Relaxed crystal structures

NpV2PoO8 (Imm2), relaxed in r2SCAN:
{"group": "Imm2", "cell": {"a": 7.199, "b": 7.225, "c": 6.499}, "sites": [["Np", "2a", 0, 0, 0], ["V", "2a", 0, 0, 0.4987], ["V", "2b", 0, 0.5, 0.7368], ["Po", "2b", 0, 0.5, 0.2176], ["O", "4c", 0.1843, 0, 0.6783], ["O", "4c", 0.3084, 0, 0.0817], ["O", "4d", 0, 0.1817, 0.3294], ["O", "4d", 0, 0.3265, 0.9505]]}

V2O5 (Fdd2), relaxed in r2SCAN:
{"group": "Fdd2", "cell": {"a": 19.493, "b": 9.879, "c": 5.571}, "sites": [["V", "16b", 0.0772, 0.068, 0.865], ["O", "8a", 0, 0, -0.0189], ["O", "16b", 0.1139, 0.1854, 0.0667], ["O", "16b", 0.0615, 0.1401, 0.6187]]}

V2O5 (I213), relaxed in r2SCAN:
{"group": "I2_13", "cell": {"a": 9.327}, "sites": [["V", "8a", 0.0783, 0.0783, 0.0783], ["O", "8a", -0.0189, -0.0189, -0.0189], ["O", "12b", 0.0913, 0, 0.25]]}

V2O5 (I41), relaxed in r2SCAN:
{"group": "I4_1", "cell": {"a": 10.698, "c": 5.705}, "sites": [["V", "8b", 0.0929, 0.1285, 0.8893], ["O", "4a", 0, 0, -0.0231], ["O", "8b", 0.0842, 0.2499, 0.1018], ["O", "8b", 0.0428, 0.1809, 0.6493]]}

V3O7 (C2), relaxed in r2SCAN:
{"group": "I2", "cell": {"a": 9.929, "b": 9.905, "c": 11.941, "beta": 92.93}, "sites": [["V", "2a", 0, 0.0908, 0], ["V", "2b", 0, 0.9312, 0.5], ["V", "4c", 0.9216, 0.0205, 0.2476], ["V", "4c", 0.7933, 0.3086, 0.1247], ["O", "4c", 0.9038, 0.4211, 0.1217], ["O", "4c", 0.0164, 0.9965, 0.1275], ["O", "4c", 0.0183, 0.0288, 0.3776], ["O", "4c", 0.864, 0.186, 0.0112], ["O", "4c", 0.8361, 0.1653, 0.2293], ["O", "4c", 0.8179, 0.8914, 0.2606], ["O", "4c", 0.8625, 0.836, 0.4765]]}

V2PoO7 (F222), relaxed in r2SCAN:
{"group": "F222", "cell": {"a": 13.39, "b": 16.763, "c": 7.392}, "sites": [["Po", "8e", 0.1238, 0, 0], ["V", "8e", 0.4045, 0, 0], ["V", "8i", 0.25, 0.1719, 0.25], ["O", "8f", 0, 0.0768, 0], ["O", "8f", 0, 0.4272, 0], ["O", "8j", 0.3411, 0.25, 0.25], ["O", "16k", 0.2354, 0.1167, 0.0643], ["O", "16k", 0.1529, -0.0085, 0.3005]]}

V2O5 (Fdd2), relaxed in r2SCAN:
{"group": "Fdd2", "cell": {"a": 19.969, "b": 10.144, "c": 5.52}, "sites": [["V", "16b", 0.0801, 0.0427, 0.881], ["O", "8a", 0, 0, -0.0058], ["O", "16b", 0.1219, 0.1488, 0.0848], ["O", "16b", 0.0711, 0.1158, 0.6314]]}

V2O5 (C2), relaxed in r2SCAN:
{"group": "C2", "cell": {"a": 9.974, "b": 5.648, "c": 11.703, "beta": 126.16}, "sites": [["V", "4c", 0.1467, 0.865, 0.1859], ["V", "4c", 0.4831, 0.2198, 0.3575], ["O", "2a", 0, 0.8635, 0], ["O", "2b", 0, 0.8643, 0.5], ["O", "4c", 0.2789, 0.1105, 0.2353], ["O", "4c", 0.543, 0.3872, 0.2658], ["O", "4c", 0.2525, 0.6297, 0.2348], ["O", "4c", 0.6006, 0.9971, 0.4225]]}

V3O7 (C2), relaxed in r2SCAN:
{"group": "C2", "cell": {"a": 15.148, "b": 9.883, "c": 9.95, "beta": 128.09}, "sites": [["V", "2a", 0, 0, 0], ["V", "2b", 0, 0.3393, 0.5], ["V", "4c", 0.1246, 0.2183, 0.3313], ["V", "4c", 0.2477, 0.9299, 0.3258], ["O", "4c", 0.0113, 0.0954, 0.147], ["O", "4c", 0.0238, 0.244, 0.3867], ["O", "4c", 0.1207, 0.3319, 0.2181], ["O", "4c", 0.1223, 0.4373, 0.641], ["O", "4c", 0.1275, 0.9054, 0.1111], ["O", "4c", 0.2297, 0.0756, 0.3921], ["O", "4c", 0.2394, 0.3012, 0.5572]]}
